Relaxed point defects in LuGaN2 (Pna21)

Each is one defect in a periodic cell, named by the atoms that it adds and removes. Nearby atoms may have rearranged, and its site needn't be the most stable one. Unless it was free, the lattice is the bulk crystal's, which may come from another functional.

Lu in place of one N atom (Ga16Lu17N31, charge -2), loosely relaxed in r2SCAN:
64
Lattice="0 0 10.5344 -5.9604 -6.994 5.2672 5.9604 -6.994 5.2672" pbc="T T T"
N 0.294 -2.658 2.014
Lu -0.462 -0.61 2.566
N -0.195 -4.198 4.588
N 2.764 -6.187 4.69
N -3.347 -6.097 4.755
N -0.575 -0.904 4.96
Lu 0.638 -6.113 5.179
Lu -2.222 -4.276 5.288
Ga 0.535 -2.578 5.294
Lu 3.74 -4.431 5.577
N 0.25 -2.814 7.198
N 3.365 -7.668 7.324
N 0.354 -9.7 7.403
N -2.455 -7.888 7.377
N 0.598 -6.002 7.391
N -2.453 -4.516 7.541
Lu -0.704 -0.931 7.458
Lu 2.48 -9.596 7.803
N 3.31 -4.339 7.819
Lu -3.557 -9.631 7.998
Lu -0.473 -7.821 8.011
Ga 2.455 -6.09 8.017
Ga -0.45 -4.436 7.957
Ga -3.466 -6.435 8.236
N -0.873 -1.348 9.752
N -0.208 -11.322 9.931
N 2.583 -6.281 9.938
N -0.209 -4.335 9.906
N 2.407 -9.558 10.065
N -3.125 -6.272 10.139
N -3.458 -9.54 10.259
N -0.543 -7.98 10.255
Ga 0.474 -9.575 10.542
Ga 3.361 -7.903 10.549
Lu -2.313 -4.327 10.492
Lu 3.37 -4.291 10.497
Ga 0.37 -2.589 10.601
Lu 0.592 -6.157 10.703
Ga -2.46 -7.93 10.768
Lu 1.199 -11.94 11.79
N 0.327 -9.906 12.535
N 3.112 -7.766 12.498
N -2.587 -7.706 12.696
N -2.315 -4.458 12.738
N 3.566 -4.465 12.753
N 0.6 -6.016 12.91
Lu -3.705 -9.487 13.233
Lu -0.532 -7.958 13.199
Ga -0.409 -4.331 13.219
Ga 2.574 -6.074 13.284
Ga -3.332 -6.025 13.255
Lu 2.369 -9.602 13.384
Ga -0.699 -11.537 13.5
Lu -5.547 -6.557 15.043
N -0.515 -11.12 15.421
N -3.669 -9.331 15.448
N -0.628 -7.926 15.412
N 2.289 -9.501 15.602
Lu 0.638 -12.978 15.73
Ga 3.445 -7.874 15.91
Ga 0.347 -9.531 15.993
Ga -2.551 -7.785 15.97
N 0.636 -12.989 18.02
Ga -0.464 -11.339 18.492

Lu in place of one N atom (Ga16Lu17N31, charge +3, atomic moments summing to 0.6 μB), loosely relaxed in r2SCAN:
64
Lattice="0 0 10.5344 -5.9604 -6.994 5.2672 5.9604 -6.994 5.2672" pbc="T T T"
N 0.183 -2.659 2.037
Lu -0.632 -0.809 2.739
N -0.322 -4.345 4.654
Lu 3.499 -4.479 5.043
N -0.603 -1.019 4.961
Lu -2.387 -4.364 5.313
Ga 0.426 -2.655 5.351
Lu 0.702 -6.064 5.532
N 3.301 -7.636 7.25
N 0.28 -2.778 7.276
N -2.739 -7.747 7.379
N 0.422 -9.794 7.536
Lu 2.631 -9.668 7.632
N -2.453 -4.416 7.6
N 0.626 -5.971 7.701
Lu -3.66 -9.647 7.843
Lu -0.622 -7.819 7.764
Lu -0.697 -0.935 7.86
Ga -3.453 -6.086 8.01
Ga 2.627 -6.007 8.005
Ga -0.481 -4.362 8.034
Lu 2.278 -2.683 8.061
Ga 0.65 -9.621 9.604
N 2.507 -9.534 9.897
N -3.336 -6.26 9.943
N 2.752 -6.22 9.924
N -0.304 -11.231 10.022
N -0.585 -8.121 10.035
N -0.263 -4.261 9.952
N -3.612 -9.571 10.074
N -0.59 -0.971 10.092
Ga -2.681 -7.91 10.456
Lu 0.62 -6.199 10.462
Lu -2.344 -4.431 10.455
Lu 0.641 -13.169 10.552
Ga 3.414 -7.92 10.581
Ga 0.379 -2.59 10.646
Lu 3.585 -4.381 10.661
Lu -0.971 -9.456 11.817
N -2.56 -7.928 12.493
N 3.167 -7.855 12.51
N -2.273 -11.309 12.681
N 0.617 -5.906 12.674
N -2.307 -4.69 12.699
N 0.621 -13.085 12.814
N 3.578 -4.522 12.9
Ga -3.509 -6.17 13.17
Ga 2.457 -6.194 13.199
Ga -0.408 -4.317 13.222
Lu 2.189 -9.613 13.303
Ga -0.218 -11.427 13.402
Lu -0.937 -7.023 13.722
N 2.603 -6.353 15.118
N -3.17 -6.319 15.105
N -0.281 -11.239 15.379
N -3.597 -9.549 15.566
N 2.405 -9.541 15.559
N -0.558 -7.9 15.792
Lu 0.564 -13.167 15.867
Ga 3.47 -7.869 15.868
Ga 0.466 -9.579 15.991
Ga -2.589 -7.938 16.01
N 0.567 -13.094 18.095
Ga -0.465 -11.498 18.51

Lu in place of one N atom (Ga16Lu17N31, charge +1, atomic moments summing to 0.5 μB), relaxed in r2SCAN:
64
Lattice="0 0 10.5344 -5.9604 -6.994 5.2672 5.9604 -6.994 5.2672" pbc="T T T"
N 0.212 -2.634 2.005
Lu -0.482 -0.634 2.627
N -0.175 -4.233 4.599
N 2.738 -6.193 4.674
N -3.383 -6.153 4.774
N -0.567 -0.905 4.956
Lu 0.629 -6.143 5.241
Lu -2.24 -4.28 5.151
Ga 0.53 -2.604 5.301
Lu 3.64 -4.353 5.441
N 0.237 -2.832 7.202
N 3.385 -7.621 7.301
N 0.361 -9.741 7.381
N -2.5 -7.865 7.376
N 0.555 -6.028 7.459
N -2.516 -4.505 7.469
Lu -0.722 -0.955 7.452
N 3.329 -4.317 7.686
Lu 2.477 -9.557 7.8
Lu -3.602 -9.631 7.92
Lu -0.505 -7.875 8.014
Ga 2.455 -6.054 7.99
Ga -0.502 -4.44 7.959
Ga -3.419 -6.418 8.253
N -0.824 -1.274 9.73
N 2.618 -6.226 9.908
N -0.273 -4.308 9.9
N -0.199 -11.331 9.997
N 2.409 -9.522 10.041
N -3.502 -9.499 10.169
N -3.13 -6.237 10.157
N -0.565 -8.008 10.272
Ga 3.35 -7.866 10.524
Ga 0.512 -9.548 10.559
Lu 0.59 -6.147 10.624
Lu -2.304 -4.336 10.643
Lu 3.444 -4.308 10.561
Ga 0.351 -2.599 10.594
Ga -2.487 -7.929 10.757
Lu 1.262 -11.87 11.834
N 3.126 -7.736 12.464
N 0.47 -9.894 12.589
N -2.595 -7.76 12.693
N 0.606 -6.006 12.837
N 3.585 -4.459 12.795
N -2.336 -4.47 12.878
Lu -0.509 -7.951 13.179
Ga -0.383 -4.351 13.227
Lu -3.73 -9.518 13.299
Ga -3.322 -6.089 13.285
Ga 2.555 -6.069 13.27
Ga -0.743 -11.495 13.445
Lu 2.486 -9.555 13.41
N -0.433 -11.184 15.352
N -0.618 -7.96 15.399
N -3.663 -9.396 15.518
N 2.342 -9.513 15.622
Lu 0.655 -13.015 15.803
Ga 3.447 -7.851 15.898
Ga 0.379 -9.562 15.975
Ga -2.542 -7.819 15.967
N 0.603 -13.064 18.09
Ga -0.464 -11.34 18.526
Lu 0.396 -13.485 20.325

Lu in place of one N atom (Ga16Lu17N31, charge +5, atomic moments summing to 0.5 μB), loosely relaxed in r2SCAN:
64
Lattice="0 0 10.5344 -5.9604 -6.994 5.2672 5.9604 -6.994 5.2672" pbc="T T T"
N 0.216 -2.669 2.037
Lu -0.559 -0.788 2.69
N -0.289 -4.368 4.637
N -0.57 -1.011 4.926
Lu 3.469 -4.522 4.98
Lu -2.352 -4.344 5.322
Ga 0.445 -2.657 5.348
Lu 0.711 -6.106 5.512
N 3.362 -7.661 7.269
N 0.298 -2.776 7.271
N -2.781 -7.702 7.375
N 0.421 -9.776 7.526
Lu 2.661 -9.684 7.631
N -2.416 -4.41 7.617
N 0.648 -5.989 7.687
Lu -0.649 -7.796 7.76
Lu -3.642 -9.625 7.868
Lu -0.701 -0.954 7.883
Ga 2.612 -6.069 8.019
Ga -3.463 -6.039 8.016
Ga -0.441 -4.365 8.039
Ga 0.676 -9.576 9.573
N 2.519 -9.538 9.894
N -3.395 -6.244 9.949
N 2.784 -6.217 9.934
N -0.589 -8.099 10.027
N -0.232 -4.272 9.957
N -0.331 -11.152 10.056
N -3.569 -9.574 10.104
N -0.559 -0.963 10.119
Ga -2.704 -7.877 10.446
Lu 0.647 -13.122 10.484
Lu 0.637 -6.209 10.472
Lu -2.317 -4.451 10.465
Ga 3.445 -7.931 10.569
Ga 0.4 -2.595 10.644
Lu 3.555 -4.374 10.723
Lu -1.001 -9.475 11.717
N -2.511 -7.947 12.484
N 3.164 -7.914 12.507
N 0.615 -12.909 12.747
N -2.266 -11.317 12.654
N 0.598 -6 12.692
N -2.273 -4.721 12.716
N 3.558 -4.542 12.953
Ga -3.558 -6.131 13.148
Ga 2.444 -6.26 13.206
Ga -0.351 -4.323 13.207
Lu -3.669 -9.676 13.334
Lu 2.236 -9.667 13.323
Ga -0.51 -11.596 13.481
Lu -1.09 -6.889 13.776
N 2.605 -6.415 15.118
N -3.145 -6.301 15.08
N -0.316 -11.186 15.326
N -3.59 -9.552 15.572
N 2.417 -9.569 15.573
N -0.583 -7.918 15.75
Lu 0.53 -13.139 15.905
Ga 3.498 -7.897 15.881
Ga 0.474 -9.557 16.006
Ga -2.613 -7.939 16.013
N 0.528 -13.067 18.135
Ga -0.483 -11.453 18.537

Lu in place of one N atom (Ga16Lu17N31, charge -1, atomic moments summing to 0.7 μB), loosely relaxed in r2SCAN:
64
Lattice="0 0 10.5344 -5.9604 -6.994 5.2672 5.9604 -6.994 5.2672" pbc="T T T"
N 0.272 -2.643 2.018
Lu -0.47 -0.603 2.571
N -0.197 -4.205 4.592
N 2.761 -6.189 4.676
N -3.344 -6.114 4.76
N -0.558 -0.897 4.974
Lu 0.643 -6.114 5.192
Lu -2.228 -4.28 5.272
Ga 0.533 -2.587 5.3
Lu 3.724 -4.425 5.546
N 0.24 -2.819 7.2
N 3.365 -7.659 7.315
N 0.369 -9.719 7.399
N -2.472 -7.903 7.379
N 0.584 -6.007 7.405
N -2.46 -4.512 7.533
Lu -0.715 -0.937 7.465
Lu 2.487 -9.595 7.816
N 3.316 -4.338 7.793
Lu -3.567 -9.649 7.986
Lu -0.479 -7.843 7.996
Ga 2.451 -6.083 8.009
Ga -0.458 -4.437 7.967
Ga -3.449 -6.433 8.214
N -0.847 -1.328 9.74
N -0.207 -11.316 9.941
N 2.592 -6.265 9.928
N -0.217 -4.329 9.912
N 2.409 -9.551 10.072
N -3.135 -6.256 10.126
N -3.467 -9.542 10.242
N -0.558 -7.984 10.242
Ga 0.475 -9.562 10.543
Ga 3.363 -7.89 10.532
Lu -2.308 -4.331 10.524
Lu 3.392 -4.29 10.509
Ga 0.372 -2.595 10.607
Lu 0.591 -6.163 10.685
Ga -2.476 -7.92 10.754
Lu 1.21 -11.904 11.805
N 0.33 -9.873 12.547
N 3.118 -7.757 12.479
N -2.597 -7.727 12.686
N -2.322 -4.47 12.762
N 3.576 -4.469 12.754
N 0.604 -6.008 12.891
Lu -3.717 -9.503 13.247
Lu -0.534 -7.944 13.208
Ga -0.408 -4.332 13.22
Ga 2.573 -6.073 13.273
Ga -3.338 -6.048 13.269
Lu 2.386 -9.588 13.376
Ga -0.712 -11.515 13.489
Lu -5.561 -6.549 15.095
N -0.485 -11.128 15.41
N -0.621 -7.928 15.422
N -3.668 -9.347 15.457
N 2.313 -9.504 15.593
Lu 0.638 -12.978 15.75
Ga 3.449 -7.866 15.901
Ga 0.368 -9.533 15.993
Ga -2.55 -7.797 15.972
N 0.622 -13.023 18.041
Ga -0.459 -11.35 18.501

Ga in place of one N atom (Ga17Lu16N31, charge +2), loosely relaxed in r2SCAN:
64
Lattice="0 0 10.5344 -5.9604 -6.994 5.2672 5.9604 -6.994 5.2672" pbc="T T T"
N 0.259 -2.64 2.082
Lu -0.588 -0.714 2.64
N 2.644 -6.247 4.711
N -0.362 -4.203 4.655
N -0.604 -0.907 4.9
Lu 0.531 -6.13 5.194
Lu 3.562 -4.39 5.345
Ga 0.443 -2.594 5.314
Lu -2.389 -4.368 5.396
N 0.302 -2.733 7.249
N -2.615 -7.734 7.289
N 3.334 -7.729 7.316
N 0.553 -6.064 7.441
N 3.235 -4.402 7.588
N -2.211 -4.387 7.664
Lu -0.742 -0.969 7.794
Lu 2.485 -9.662 7.873
Lu -3.59 -9.594 7.933
Lu -0.53 -7.914 7.901
Ga -3.176 -6.05 7.937
Ga 2.421 -6.144 7.999
Ga -0.287 -4.397 8.015
N -3.374 -6.255 9.85
N 2.607 -6.26 9.93
N -0.179 -4.291 9.961
N -0.211 -11.385 10.083
N -3.579 -9.526 10.132
N 2.395 -9.541 10.126
N -0.595 -8.037 10.137
N -0.658 -1.061 10.055
Lu -2.32 -4.37 10.412
Ga 0.481 -9.601 10.54
Ga -2.547 -7.917 10.557
Ga 3.377 -7.885 10.581
Lu 0.573 -6.188 10.635
Lu 3.401 -4.369 10.669
Ga 0.412 -2.597 10.671
Ga 0.728 -11.922 12.089
N -2.566 -7.764 12.476
N 3.14 -7.772 12.528
N 0.299 -9.977 12.561
N -2.318 -4.478 12.621
N 0.565 -6.022 12.877
N 3.576 -4.486 12.897
Lu 2.38 -9.649 13.24
Lu -0.536 -7.972 13.164
Ga -3.169 -6.099 13.155
Lu -3.659 -9.503 13.251
Ga 2.505 -6.116 13.319
Ga -0.453 -4.344 13.26
Ga -0.952 -11.404 13.52
N -3.039 -6.261 15.071
Lu -5.198 -6.364 15.167
N -0.468 -11.286 15.364
N 2.364 -9.54 15.448
N -0.555 -8.08 15.395
N -3.615 -9.444 15.499
Ga 0.444 -9.657 15.945
Ga -2.453 -7.909 15.883
Ga 3.409 -7.892 15.898
Lu 0.589 -13.094 15.97
N 0.375 -9.823 17.899
N 0.625 -13.108 18.203
Ga -0.455 -11.412 18.563

Ga in place of one N atom (Ga17Lu16N31, charge +4), relaxed in r2SCAN:
64
Lattice="0 0 10.5344 -5.9604 -6.994 5.2672 5.9604 -6.994 5.2672" pbc="T T T"
Lu -0.507 -0.853 2.543
N -0.29 -4.201 4.639
N -3.172 -6.156 4.7
N -0.547 -0.893 4.826
Lu 3.49 -4.381 5.114
Lu 0.531 -6.139 5.186
Lu -2.351 -4.243 5.303
Ga 0.442 -2.564 5.348
N -2.767 -7.651 7.273
N 3.375 -7.697 7.285
N 0.318 -2.692 7.282
N 0.622 -5.96 7.434
N 3.751 -4.406 7.395
N 0.289 -9.677 7.521
N -2.387 -4.369 7.587
Lu 2.496 -9.616 7.73
Lu -0.674 -7.71 7.848
Ga 2.506 -6.107 7.88
Lu -3.605 -9.514 8.026
Ga -3.471 -6.005 7.999
Ga -0.393 -4.341 7.973
Lu -0.679 -0.918 7.977
N 2.878 -6.066 9.82
Ga 0.553 -9.397 9.896
N -3.322 -6.232 9.911
N -0.217 -4.285 9.905
N 2.446 -9.402 9.988
N -0.258 -11.143 10.114
N -0.578 -7.883 10.122
N -3.571 -9.462 10.231
N -0.603 -1.02 10.19
Lu 0.661 -13.175 10.351
Ga 3.493 -7.808 10.541
Lu 0.719 -6.108 10.524
Lu -2.319 -4.39 10.474
Ga -2.527 -7.845 10.613
Ga 0.477 -2.627 10.612
Lu -5.27 -6.204 10.844
Lu 3.476 -4.24 10.854
Ga -0.101 -10.82 12.059
N 3.209 -7.78 12.498
N 0.349 -2.76 12.547
N -2.619 -7.701 12.566
N 0.494 -12.743 12.716
N -2.335 -4.487 12.704
N 0.576 -6.037 12.781
Lu -0.567 -7.901 13.088
N 3.545 -4.436 13.071
Lu -3.549 -9.608 13.153
Lu 2.33 -9.621 13.247
Ga -0.432 -4.379 13.236
Ga 2.489 -6.159 13.287
Ga -3.3 -6.052 13.316
Ga -0.95 -12.071 13.946
N 2.617 -6.309 15.201
N -3.57 -9.454 15.388
N -0.608 -8.057 15.364
N 2.35 -9.542 15.49
N -0.37 -11.341 15.58
Ga -2.538 -7.86 15.868
Ga 3.427 -7.891 15.893
Ga 0.425 -9.593 15.972
N 0.597 -13.041 18.361
Ga -0.456 -11.401 18.546

Ga in place of one N atom (Ga17Lu16N31, charge +6), loosely relaxed in r2SCAN:
64
Lattice="0 0 10.5344 -5.9604 -6.994 5.2672 5.9604 -6.994 5.2672" pbc="T T T"
Lu -0.505 -0.872 2.751
N -0.105 -4.317 4.638
Lu -2.216 -4.356 4.966
N -0.604 -1.021 4.982
Lu 0.68 -6.213 5.285
Lu 3.584 -4.393 5.259
Ga 0.527 -2.659 5.335
N -3.011 -4.431 7.213
N -2.797 -7.724 7.288
N 0.35 -2.834 7.259
N 0.242 -9.772 7.399
N 3.451 -7.723 7.376
N 0.679 -6.096 7.528
N 3.54 -4.464 7.506
Lu 2.386 -9.579 7.819
Lu -0.658 -7.84 7.781
Lu -0.685 -1.023 7.76
Lu -3.593 -9.661 7.929
Ga -3.18 -6.089 8.052
Ga 2.613 -6.14 8.052
Ga -0.069 -4.441 8.056
N -3.411 -6.189 9.903
N -0.365 -4.289 9.905
N -0.754 -7.82 10.015
N 2.697 -6.266 9.971
N -0.629 -1.122 10.037
N 2.215 -9.579 10.128
N -3.542 -9.508 10.147
N -0.145 -11.266 10.178
Ga 0.249 -9.301 10.332
Lu 0.604 -6.14 10.53
Ga -2.63 -7.869 10.583
Ga 3.346 -7.944 10.649
Ga 0.427 -2.641 10.619
Lu 3.544 -4.399 10.671
Lu -2.354 -4.429 10.75
Ga 1.397 -11.007 11.46
N 0.336 -9.71 12.519
N -2.645 -7.711 12.514
N 3.197 -7.838 12.572
N 0.263 -2.727 12.563
N 0.646 -6.035 12.761
N 3.617 -4.519 12.935
N -2.328 -4.453 12.987
Lu -3.56 -9.572 13.196
Lu -0.592 -7.795 13.206
Ga 2.559 -6.162 13.295
Ga -3.322 -6.111 13.26
Ga -0.308 -4.419 13.251
Ga -0.758 -10.99 13.426
Lu 2.336 -9.536 13.551
N -0.318 -11.301 15.208
Lu -5.36 -6.334 15.239
N -3.226 -6.266 15.195
N 2.746 -6.317 15.228
N -3.591 -9.553 15.449
N -0.597 -8.042 15.467
N 2.398 -9.582 15.767
Ga -2.558 -7.932 15.882
Lu 0.559 -13.132 16.002
Ga 0.415 -9.643 15.997
Ga 3.519 -7.899 15.98
N 0.584 -13.074 18.253
Ga -0.449 -11.403 18.567

Ga in place of one N atom (Ga17Lu16N31, charge -2), loosely relaxed in r2SCAN:
64
Lattice="0 0 10.5344 -5.9604 -6.994 5.2672 5.9604 -6.994 5.2672" pbc="T T T"
Lu -0.808 -1.162 2.883
N 2.7 -6.194 4.682
N -0.36 -4.238 4.675
N -0.644 -1.023 5.122
Lu 0.61 -6.104 5.273
Lu -2.429 -4.426 5.388
Lu 3.577 -4.321 5.357
Ga 0.514 -2.645 5.367
N 3.174 -7.812 7.252
N -2.414 -7.691 7.322
N 0.441 -2.751 7.283
N 0.642 -5.991 7.478
N -2.18 -4.372 7.617
N 3.395 -4.382 7.617
Lu -0.663 -0.918 7.607
Lu -3.569 -9.486 7.822
Lu 2.351 -9.713 7.914
Lu -0.429 -7.859 7.95
Ga 2.545 -6.119 7.97
Ga -0.285 -4.359 8.018
Ga -3.164 -6.044 8.074
N -0.372 -11.242 9.831
N 2.661 -6.314 9.91
N -0.714 -1.142 9.86
N -0.123 -4.272 9.952
Lu 0.514 -13.239 10.092
N -3.554 -9.472 10.063
N -3.101 -6.156 10.054
N 2.35 -9.596 10.169
N -0.555 -7.992 10.16
Lu 3.473 -4.369 10.53
Lu -2.25 -4.251 10.486
Ga 0.397 -9.664 10.631
Ga -2.484 -7.885 10.612
Lu 0.616 -6.168 10.609
Ga 0.425 -2.532 10.639
Ga 3.317 -7.949 10.664
N -2.647 -7.743 12.529
N 0.186 -9.671 12.56
N 3.122 -7.795 12.584
N 0.293 -2.792 12.56
Ga 0.601 -13.171 12.689
N -2.353 -4.469 12.708
N 3.508 -4.46 12.74
N 0.6 -5.999 12.827
Ga -3.398 -6.082 13.126
Lu 2.282 -9.716 13.189
Lu -0.608 -7.808 13.209
Ga -0.608 -11.311 13.316
Lu -3.57 -9.512 13.33
Ga 2.527 -6.084 13.281
Ga -0.454 -4.407 13.264
N -3.258 -6.241 15.07
N -0.43 -11.168 15.3
N 2.326 -9.512 15.386
N -0.564 -7.934 15.415
Lu 0.645 -13.069 15.603
N -3.567 -9.412 15.569
Ga 3.426 -7.898 15.841
Ga 0.42 -9.57 15.899
Ga -2.489 -7.793 15.93
N 0.319 -9.762 17.82
N 0.576 -13.017 18.006
Ga -0.512 -11.376 18.425

Ga in place of one N atom (Ga17Lu16N31, charge -4), loosely relaxed in r2SCAN:
64
Lattice="0 0 10.5344 -5.9604 -6.994 5.2672 5.9604 -6.994 5.2672" pbc="T T T"
N 0.312 -2.717 2.046
Lu -0.829 -1.116 2.98
N -0.283 -4.198 4.68
N -0.284 -0.888 5.215
Lu 0.653 -6.081 5.26
Lu -2.373 -4.485 5.433
Lu 3.525 -4.386 5.412
Ga 0.61 -2.604 5.382
N 3.19 -7.792 7.154
N 0.427 -9.726 7.329
N -2.427 -7.705 7.342
N 0.478 -2.743 7.304
N 0.647 -5.958 7.456
Lu -0.618 -0.859 7.506
N -2.149 -4.388 7.638
N 3.391 -4.375 7.682
Lu -3.535 -9.525 7.831
Lu -0.411 -7.84 7.906
Ga 2.548 -6.143 7.974
Ga -0.265 -4.332 8.042
Ga -3.165 -6.035 8.089
Lu 2.443 -9.645 8.19
N -0.53 -11.247 9.811
N -0.664 -1.078 9.828
N 2.597 -6.307 9.905
N -0.134 -4.223 9.981
Lu 0.532 -13.167 10.058
N -3.461 -9.5 10.07
N -0.546 -7.995 10.109
N -3.019 -6.123 10.061
Ga 3.385 -8.092 10.424
N 2.123 -9.943 10.457
Lu 3.458 -4.384 10.48
Lu -2.266 -4.169 10.465
Ga -2.453 -7.875 10.602
Lu 0.588 -6.157 10.608
Ga 0.43 -2.474 10.647
Ga 0.239 -9.715 10.685
N 3.173 -7.82 12.417
N -2.66 -7.693 12.512
N 0.032 -9.572 12.615
Ga 0.597 -13.086 12.677
N 3.514 -4.467 12.672
N -2.341 -4.39 12.729
N 0.596 -5.972 12.816
Lu 2.223 -9.726 12.986
Ga -3.379 -6.019 13.121
Ga 2.56 -6.126 13.176
Lu -3.543 -9.478 13.338
Lu -0.657 -7.722 13.293
Ga -0.43 -4.345 13.271
Ga -0.607 -11.256 13.379
N -3.213 -6.269 15.058
N 2.695 -6.211 15.111
N 2.326 -9.473 15.228
N -0.439 -11.096 15.362
N -0.541 -7.9 15.495
Lu 0.741 -12.968 15.604
N -3.56 -9.408 15.571
Ga 3.438 -7.897 15.769
Ga 0.503 -9.539 15.926
Ga -2.483 -7.807 15.953
N 0.612 -12.927 18.054
Ga -0.514 -11.312 18.405

Ga in place of one N atom (Ga17Lu16N31, charge +3, atomic moments summing to 0.7 μB), loosely relaxed in r2SCAN:
64
Lattice="0 0 10.5344 -5.9604 -6.994 5.2672 5.9604 -6.994 5.2672" pbc="T T T"
N 0.242 -2.652 2.064
Lu -0.571 -0.737 2.625
N -0.348 -4.219 4.647
N -0.598 -0.906 4.893
Lu 0.531 -6.14 5.222
Lu 3.559 -4.391 5.268
Lu -2.385 -4.35 5.348
Ga 0.433 -2.601 5.306
N 0.276 -2.761 7.241
N -2.641 -7.753 7.287
N 3.353 -7.713 7.317
N 0.563 -6.068 7.472
N 3.338 -4.43 7.513
N -2.294 -4.408 7.623
Lu -0.743 -0.977 7.772
Lu -3.615 -9.603 7.939
Lu 2.49 -9.645 7.859
Lu -0.551 -7.914 7.913
Ga -3.161 -6.093 7.989
Ga 2.452 -6.132 7.999
Ga -0.336 -4.413 8.003
N -3.361 -6.27 9.879
N 2.63 -6.228 9.928
N -0.229 -4.29 9.938
N -0.66 -1.075 10.038
N -0.184 -11.385 10.11
N -3.593 -9.523 10.136
N 2.39 -9.517 10.107
N -0.605 -8.034 10.154
Ga 0.491 -9.574 10.517
Lu -2.337 -4.377 10.464
Ga -2.554 -7.935 10.585
Ga 3.38 -7.872 10.568
Lu 0.579 -6.172 10.596
Ga 0.405 -2.614 10.65
Lu 3.439 -4.382 10.72
Ga 0.73 -11.87 12.037
N -2.591 -7.785 12.511
N 3.144 -7.765 12.516
N 0.325 -9.964 12.568
N -2.333 -4.49 12.664
N 0.569 -6.011 12.839
N 3.59 -4.483 12.951
Lu -3.666 -9.559 13.226
Lu -0.537 -7.935 13.152
Ga -3.194 -6.111 13.181
Lu 2.397 -9.621 13.278
Ga 2.495 -6.125 13.317
Ga -0.453 -4.356 13.255
Ga -0.933 -11.194 13.548
N -3.069 -6.267 15.112
Lu -5.219 -6.387 15.165
N 2.631 -6.263 15.241
N -0.429 -11.285 15.35
N -0.562 -8.084 15.389
N -3.606 -9.489 15.482
N 2.374 -9.538 15.487
Ga -2.466 -7.929 15.878
Ga 3.422 -7.886 15.903
Lu 0.601 -13.11 15.978
Ga 0.458 -9.639 15.963
N 0.367 -9.815 17.912
N 0.625 -13.108 18.209
Ga -0.435 -11.41 18.573

Ga in place of one N atom (Ga17Lu16N31, charge +1, atomic moments summing to 0.6 μB), loosely relaxed in r2SCAN:
64
Lattice="0 0 10.5344 -5.9604 -6.994 5.2672 5.9604 -6.994 5.2672" pbc="T T T"
N 0.249 -2.628 2.07
Lu -0.601 -0.709 2.65
N -0.358 -4.207 4.658
N -0.605 -0.906 4.935
Lu 0.536 -6.134 5.196
Lu 3.545 -4.376 5.344
Ga 0.457 -2.593 5.31
Lu -2.392 -4.401 5.404
N 0.33 -2.726 7.246
N -2.568 -7.728 7.318
N 3.327 -7.743 7.295
N 0.565 -6.061 7.443
N 3.234 -4.4 7.601
N -2.171 -4.404 7.671
Lu -0.727 -0.942 7.697
Lu 2.466 -9.67 7.875
Lu -3.591 -9.575 7.899
Lu -0.513 -7.9 7.963
Ga 2.432 -6.153 7.988
Ga -0.263 -4.386 8.015
Ga -3.14 -6.067 8.062
N -0.349 -11.301 9.884
N 2.605 -6.298 9.916
N -3.227 -6.244 9.989
N -0.128 -4.277 9.963
N -0.663 -1.057 9.978
N 2.394 -9.586 10.128
N -3.572 -9.506 10.109
N -0.55 -8.062 10.209
Lu -2.266 -4.332 10.454
Ga 0.47 -9.706 10.565
Ga -2.5 -7.94 10.617
Ga 3.358 -7.922 10.58
Lu 0.581 -6.19 10.643
Lu 3.371 -4.378 10.636
Ga 0.419 -2.554 10.655
Ga 0.781 -12.212 12.355
N -2.544 -7.782 12.539
N 3.113 -7.801 12.527
N 0.313 -10.081 12.559
N -2.32 -4.478 12.655
N 3.512 -4.49 12.827
N 0.556 -6.021 12.872
Lu -0.5 -8.006 13.131
Lu 2.383 -9.707 13.236
Ga -3.219 -6.105 13.153
Lu -3.651 -9.497 13.293
Ga 2.495 -6.124 13.299
Ga -0.452 -4.341 13.263
Ga -0.949 -11.369 13.527
N -3.143 -6.247 15.084
Lu -5.317 -6.246 15.162
N 2.645 -6.246 15.227
N -0.503 -11.219 15.39
N 2.36 -9.541 15.439
N -0.576 -8.035 15.352
N -3.602 -9.427 15.533
Lu 0.619 -13.046 15.862
Ga 0.43 -9.603 15.926
Ga -2.473 -7.862 15.897
Ga 3.422 -7.892 15.868
N 0.37 -9.768 17.857
N 0.62 -13.068 18.109
Ga -0.508 -11.355 18.468

Ga in place of one N atom (Ga17Lu16N31, charge +5, atomic moments summing to 0.7 μB), loosely relaxed in r2SCAN:
64
Lattice="0 0 10.5344 -5.9604 -6.994 5.2672 5.9604 -6.994 5.2672" pbc="T T T"
N 0.195 -2.649 2.025
Lu -0.527 -0.734 2.664
N -0.256 -4.244 4.631
N -0.573 -0.907 4.922
Lu -2.351 -4.295 5.09
Lu 3.607 -4.371 5.214
Lu 0.557 -6.158 5.28
Ga 0.46 -2.61 5.307
N 0.238 -2.806 7.229
N -2.649 -7.8 7.301
N 3.41 -7.64 7.319
N -2.669 -4.461 7.378
N 0.562 -6.068 7.537
N 3.484 -4.419 7.463
Lu -0.708 -0.952 7.7
Lu 2.464 -9.554 7.801
Lu -3.644 -9.634 7.932
Lu -0.567 -7.93 7.952
Ga 2.513 -6.076 8.003
Ga -0.385 -4.421 7.974
Ga -3.093 -6.187 8.081
N -3.311 -6.265 9.937
N 2.672 -6.162 9.924
N -0.374 -4.269 9.884
N 2.396 -9.433 10.034
N -0.687 -1.1 9.973
N -3.58 -9.515 10.148
N -0.08 -11.338 10.16
N -0.609 -8 10.208
Ga 0.536 -9.489 10.515
Lu 0.592 -6.117 10.519
Ga -2.551 -7.947 10.638
Ga 3.382 -7.829 10.565
Ga 0.372 -2.62 10.605
Lu -2.375 -4.387 10.656
Lu 3.527 -4.365 10.735
Ga 1.122 -11.656 11.985
N 3.174 -7.724 12.508
N 0.438 -9.888 12.581
N -2.625 -7.788 12.574
N 0.603 -5.973 12.76
N -2.357 -4.475 12.874
N 3.631 -4.463 12.996
Lu -0.525 -7.863 13.11
Lu -3.669 -9.603 13.222
Ga -3.266 -6.127 13.242
Ga -0.402 -4.368 13.245
Ga 2.507 -6.102 13.307
Lu 2.455 -9.527 13.407
Ga -0.846 -11.041 13.499
Lu -5.317 -6.389 15.19
N -3.178 -6.279 15.205
N 2.64 -6.25 15.237
N -0.348 -11.292 15.265
N -0.577 -8.066 15.361
N -3.617 -9.535 15.482
N 2.4 -9.529 15.618
Ga 0.454 -9.615 15.949
Ga -2.489 -7.95 15.882
Ga 3.455 -7.846 15.919
Lu 0.628 -13.106 15.977
N 0.34 -9.797 17.891
N 0.629 -13.08 18.215
Ga -0.394 -11.391 18.576
